Relaxed structures from a DFT study of Mg in place of Hf at the 180° domain wall on (010) in polar orthorhombic (Pca21) Hf0.5Zr0.5O2

They can include metastable forms and reference structures, such as a clean host or a free molecule. Learned potentials proposed many of the starting structures, and made any amorphous part.

The defect with the wall at one place (Hf35MgO144Zr36, charge -2), relaxed in r2SCAN+rVV10:
216
Lattice="5.0629 5.2509 0 -5.0629 5.2509 0 -0.0001 0.0004 45.5355" pbc="T T T"
O 1.209 3.768 0.01
O -1.303 4.11 0.019
O 3.76 4.11 0.019
O -3.87 6.314 0.018
O 1.193 6.314 0.018
O 1.209 9.019 0.01
Hf 0.002 2.546 1.214
Zr -2.5 5.343 1.233
Zr 2.563 5.343 1.233
Hf 0.002 7.797 1.214
O 1.728 1.939 2.245
O 1.728 7.19 2.245
O -0.795 6.04 2.279
O 4.268 6.04 2.279
O -0.864 3.45 2.802
O -3.396 4.527 2.848
O 1.667 4.527 2.848
O -0.864 8.701 2.802
Zr -2.576 2.777 3.896
Zr 2.486 2.777 3.896
Hf -0.049 5.119 3.909
Hf -0.049 10.37 3.909
O -1.274 1.445 4.899
O -3.821 6.449 4.897
O 1.242 6.449 4.897
O -1.274 6.696 4.9
O -1.285 4.056 5.25
O 3.778 4.056 5.25
O 1.229 3.835 5.251
O 1.229 9.086 5.251
Hf -0.019 2.469 6.268
Zr -2.551 5.413 6.277
Zr 2.512 5.413 6.277
Hf -0.019 7.72 6.268
O 1.802 1.955 7.235
O 1.802 7.206 7.235
O -0.717 5.972 7.261
O 4.346 5.972 7.261
O -0.734 3.357 7.928
O -0.734 8.608 7.928
O -3.275 4.567 7.955
O 1.788 4.567 7.955
Zr -2.552 2.781 8.967
Zr 2.511 2.781 8.967
Hf -0.023 5.087 8.97
Hf -0.024 10.338 8.97
O -1.257 1.408 9.92
O -3.804 6.458 9.917
O 1.259 6.458 9.918
O -1.258 6.659 9.92
O 1.234 3.839 10.305
O -1.281 4.027 10.304
O 3.782 4.026 10.304
O 1.235 9.09 10.306
Hf -0.01 2.449 11.319
Zr -2.542 5.406 11.33
Zr 2.521 5.407 11.33
Hf -0.009 7.7 11.319
O 1.824 1.949 12.262
O -0.696 5.951 12.289
O 4.368 5.951 12.289
O 1.823 7.2 12.263
O -0.718 3.341 12.968
O -3.258 4.556 12.996
O 1.804 4.555 12.994
O -0.716 8.592 12.969
Zr -2.544 2.768 14.023
Zr 2.521 2.767 14.022
Hf -0.015 5.072 14.022
Hf -0.013 10.325 14.026
O 1.274 6.443 14.949
O -1.243 1.397 14.952
O -3.788 6.445 14.953
O -1.242 6.645 14.955
O 1.235 3.826 15.34
O -1.279 4.012 15.339
O 3.781 4.013 15.336
O 1.236 9.077 15.343
Hf -0.005 2.44 16.375
Zr -2.53 5.394 16.39
Zr 2.525 5.391 16.384
Hf -0.003 7.683 16.376
O 1.821 1.933 17.304
O -0.688 5.934 17.332
O 4.366 5.941 17.322
O 1.827 7.185 17.302
O -0.725 3.334 18.008
O -3.262 4.538 18.031
O 1.792 4.536 18.024
O -0.728 8.587 17.992
Zr -2.54 2.745 19.079
Zr 2.511 2.753 19.079
Hf -0.004 5.058 19.098
Hf -0.014 10.317 19.062
O -1.233 1.391 19.996
O -3.797 6.424 20.003
O 1.295 6.418 20.013
O -1.238 6.64 19.991
O 3.776 4.02 20.348
O 1.229 3.791 20.375
O -1.286 3.998 20.398
O 1.224 9.05 20.369
Zr -2.565 5.361 21.444
Hf -0.029 7.697 21.418
Hf -0.018 2.413 21.458
Zr 2.573 5.381 21.477
O 1.76 1.89 22.39
O -0.781 5.968 22.408
O 1.705 7.125 22.434
O 4.251 6.019 22.46
O -3.218 4.487 23.038
O 1.717 4.535 23.044
O -0.842 8.568 22.962
O -0.711 3.333 23.09
Mg 0.098 10.269 23.987
Zr -2.478 2.71 24.089
Zr 2.542 2.747 24.078
Hf 0.011 5.171 24.079
O 1.147 1.249 25.323
O 1.232 3.785 25.3
O -1.288 4.212 25.326
O 3.784 4.198 25.263
O 1.162 6.432 25.256
O -1.334 6.736 25.281
O 1.287 8.967 25.324
O -1.456 1.584 25.527
Zr -2.725 5.241 26.425
Zr 2.477 5.215 26.439
Hf -0.111 8.019 26.426
Hf -0.087 2.752 26.481
O -1.818 8.61 27.532
O -1.777 3.397 27.617
O 0.739 4.514 27.583
O 0.676 9.772 27.572
O 0.705 1.87 28.149
O -1.833 6.009 28.143
O 0.703 7.134 28.105
O 3.229 5.978 28.21
Hf -0.09 5.418 29.113
Zr -2.606 7.765 29.128
Zr 2.454 7.755 29.125
Hf -0.078 0.171 29.163
O 1.192 3.841 30.218
O -1.318 4.087 30.235
O 3.738 4.072 30.215
O 1.19 9.097 30.214
O 1.139 1.22 30.578
O -1.378 1.453 30.589
O 1.124 6.46 30.561
O -1.386 6.711 30.563
Hf -0.083 2.804 31.513
Zr -2.616 5.122 31.513
Zr 2.437 5.122 31.506
Hf -0.084 8.045 31.507
O -1.886 3.333 32.566
O 3.177 3.33 32.557
O 0.639 4.528 32.591
O 0.634 9.778 32.584
O 0.611 7.171 33.247
O 0.608 1.922 33.253
O -1.907 5.938 33.275
O 3.148 5.932 33.278
Hf -0.09 0.175 34.21
Hf -0.088 5.427 34.216
Zr -2.62 7.728 34.199
Zr 2.444 7.724 34.201
O 1.187 3.849 35.249
O -1.328 4.043 35.247
O 3.734 4.042 35.246
O 1.187 9.099 35.247
O 1.152 1.214 35.627
O -1.365 1.424 35.63
O 1.151 6.466 35.628
O -1.365 6.676 35.629
Hf -0.076 2.789 36.565
Zr -2.611 5.1 36.566
Zr 2.453 5.099 36.568
Hf -0.076 8.041 36.565
O -1.882 3.316 37.598
O 3.182 3.316 37.599
O 0.641 4.515 37.626
O 0.64 9.766 37.625
O 0.613 1.906 38.287
O -1.907 5.923 38.312
O 3.156 5.923 38.313
O 0.613 7.157 38.288
Hf -0.089 0.157 39.267
Hf -0.089 5.408 39.266
Zr -2.62 7.716 39.256
Zr 2.443 7.716 39.256
O 1.184 3.819 40.305
O -1.33 4.044 40.303
O 3.733 4.044 40.303
O 1.184 9.07 40.305
O -3.902 6.427 40.649
O 1.161 6.427 40.649
O -1.356 1.434 40.653
O -1.356 6.685 40.653
Hf -0.058 2.757 41.627
Zr -2.593 5.101 41.64
Zr 2.47 5.101 41.64
Hf -0.058 8.008 41.627
O -1.752 3.364 42.716
O -1.752 8.615 42.716
O 0.78 4.41 42.764
O 0.78 9.661 42.764
O 0.684 1.828 43.264
O -1.84 5.944 43.299
O 3.222 5.944 43.3
O 0.684 7.079 43.264
Zr 2.377 2.538 44.297
Hf -0.123 5.329 44.319
Hf 4.94 5.329 44.319
Zr 2.377 7.789 44.297
O -1.326 1.565 45.528
O -1.326 6.816 45.528

The defect with the wall at one place (Hf35MgO144Zr36, charge -2), relaxed in r2SCAN+rVV10:
216
Lattice="5.0629 5.2509 0 -5.0629 5.2509 0 -0.0001 0.0004 45.5355" pbc="T T T"
O 1.226 3.77 0.009
O -1.285 4.117 0.028
O 3.778 4.117 0.028
O -3.87 6.318 0.018
O 1.193 6.318 0.018
O 1.226 9.021 0.009
Hf 0.002 2.555 1.206
Zr -2.496 5.351 1.227
Zr 2.567 5.351 1.227
Hf 0.002 7.806 1.206
O 1.729 1.952 2.244
O 1.729 7.202 2.244
O -0.796 6.054 2.279
O 4.267 6.054 2.279
O -0.86 3.46 2.804
O -3.394 4.544 2.85
O 1.669 4.544 2.85
O -0.86 8.711 2.804
Zr -2.58 2.791 3.889
Zr 2.483 2.791 3.889
Hf -0.051 5.132 3.905
Hf -0.051 10.383 3.905
O -1.283 1.459 4.902
O -3.83 6.465 4.9
O 1.233 6.465 4.9
O -1.283 6.71 4.902
O 1.226 3.85 5.253
O -1.288 4.073 5.252
O 3.775 4.073 5.252
O 1.226 9.101 5.253
Hf -0.029 2.488 6.265
Zr -2.56 5.429 6.273
Zr 2.503 5.429 6.273
Hf -0.029 7.739 6.265
O 1.789 1.972 7.239
O 1.789 7.223 7.239
O -0.731 5.992 7.265
O 4.332 5.992 7.265
O -0.747 3.375 7.932
O -0.747 8.626 7.932
O -3.289 4.588 7.959
O 1.774 4.588 7.959
Zr -2.57 2.802 8.963
Zr 2.493 2.802 8.964
Hf -0.04 5.107 8.968
Hf -0.041 10.358 8.968
O -1.28 1.429 9.925
O -3.827 6.481 9.923
O 1.236 6.481 9.923
O -1.28 6.68 9.925
O 1.217 3.86 10.31
O -1.299 4.05 10.309
O 3.764 4.05 10.309
O 1.217 9.111 10.31
Hf -0.034 2.474 11.319
Zr -2.566 5.429 11.328
Zr 2.498 5.429 11.329
Hf -0.034 7.725 11.319
O 1.797 1.972 12.268
O -0.724 5.978 12.295
O 4.341 5.977 12.294
O 1.797 7.223 12.268
O -0.745 3.365 12.975
O -3.286 4.585 13.002
O 1.776 4.583 13.001
O -0.743 8.615 12.976
Zr -2.577 2.798 14.022
Zr 2.487 2.796 14.022
Hf -0.047 5.098 14.024
Hf -0.046 10.351 14.027
O -1.281 1.424 14.957
O -3.826 6.476 14.958
O 1.235 6.475 14.956
O -1.281 6.672 14.961
O 1.202 3.856 15.348
O -1.313 4.041 15.347
O 3.748 4.041 15.345
O 1.203 9.108 15.351
Hf -0.044 2.47 16.377
Zr -2.569 5.425 16.39
Zr 2.487 5.423 16.383
Hf -0.042 7.713 16.376
O 1.788 1.968 17.305
O -0.725 5.965 17.335
O 4.334 5.967 17.321
O 1.794 7.22 17.303
O -0.762 3.362 18.018
O -3.303 4.576 18.045
O 1.756 4.575 18.037
O -0.763 8.612 18.008
Zr -2.598 2.789 19.081
Zr 2.459 2.794 19.082
Hf -0.056 5.089 19.1
Hf -0.068 10.344 19.068
O -1.297 1.411 19.975
O -3.855 6.474 19.992
O 1.23 6.473 20.001
O -1.301 6.662 19.993
O 1.182 3.85 20.392
O -1.337 4.019 20.407
O 3.726 4.035 20.37
O 1.175 9.109 20.396
Hf -0.064 2.428 21.438
Zr -2.606 5.415 21.431
Hf -0.08 7.728 21.425
Zr 2.519 5.435 21.459
O 1.778 1.972 22.336
O -0.753 5.957 22.359
O 4.277 5.992 22.375
O 1.735 7.214 22.366
O -0.819 8.584 23.038
O -0.735 3.337 23.104
O -3.215 4.577 23.095
O 1.718 4.593 23.098
Mg 0.012 10.299 24.013
Zr -2.608 2.819 24.084
Zr 2.472 2.832 24.074
Hf -0.088 5.108 24.074
O 1.153 1.265 25.096
O 1.151 6.479 25.087
O -1.346 6.674 25.078
O -1.421 1.523 25.208
O 1.176 3.864 25.439
O -1.321 4.121 25.437
O 3.718 4.049 25.46
O 1.228 9.059 25.48
Hf -0.089 2.5 26.379
Zr -2.68 5.43 26.367
Zr 2.477 5.413 26.377
Hf -0.105 7.775 26.374
O 1.445 1.776 27.628
O -1.094 6.218 27.64
O 1.43 7.022 27.635
O 3.985 6.214 27.692
O -0.803 3.518 28.003
O 1.732 4.481 28.039
O -0.791 8.758 28.023
O -3.34 4.49 28.051
Zr -2.413 2.695 28.985
Hf -4.979 5.212 29.035
Hf 0.083 5.226 28.991
Zr -2.412 7.948 28.996
O 1.343 3.665 30.314
O -1.171 4.228 30.324
O 3.884 4.221 30.337
O 1.342 8.913 30.317
O -1.385 1.543 30.414
O 1.127 6.347 30.416
O -3.929 6.353 30.424
O -1.382 6.792 30.406
Hf -0.04 2.723 31.485
Zr -2.588 5.155 31.495
Zr 2.461 5.161 31.496
Hf -0.039 7.968 31.489
O -1.751 3.342 32.588
O -4.289 4.454 32.62
O 0.77 4.454 32.621
O -1.75 8.59 32.592
O 0.756 1.834 33.163
O -1.765 5.963 33.198
O 3.294 5.961 33.201
O 0.762 7.082 33.161
Hf -0.022 0.132 34.179
Hf -0.022 5.384 34.183
Zr -2.558 7.728 34.163
Zr 2.508 7.728 34.163
O -1.274 4.048 35.248
O 3.789 4.048 35.25
O 1.241 3.807 35.252
O 1.242 9.056 35.252
O -1.325 1.425 35.598
O -3.872 6.429 35.597
O 1.191 6.431 35.597
O -1.324 6.675 35.597
Hf -0.033 2.765 36.551
Zr -2.567 5.09 36.554
Zr 2.497 5.09 36.554
Hf -0.034 8.017 36.551
O -1.823 3.308 37.6
O 0.698 4.492 37.627
O -1.824 8.559 37.6
O 0.698 9.743 37.627
O 0.665 1.883 38.27
O -1.856 5.918 38.296
O 3.207 5.917 38.297
O 0.665 7.134 38.27
Zr -2.585 7.708 39.241
Zr 2.478 7.708 39.24
Hf -0.052 0.14 39.251
Hf -0.052 5.391 39.251
O 1.219 3.804 40.305
O -1.296 4.039 40.302
O 3.767 4.039 40.302
O 1.219 9.055 40.305
O -1.33 1.428 40.645
O -3.876 6.412 40.642
O 1.187 6.412 40.642
O -1.33 6.679 40.645
Hf -0.031 2.748 41.616
Zr -2.565 5.094 41.632
Zr 2.497 5.094 41.632
Hf -0.031 7.999 41.616
O -1.715 3.363 42.72
O -1.715 8.614 42.72
O 0.816 4.393 42.772
O 0.816 9.644 42.772
O 0.706 1.813 43.254
O -1.82 5.943 43.293
O 3.243 5.943 43.293
O 0.706 7.064 43.254
Zr 2.383 2.54 44.283
Hf -0.109 5.324 44.31
Hf 4.954 5.324 44.31
Zr 2.383 7.791 44.283
O -1.324 1.57 45.523
O -1.324 6.821 45.523
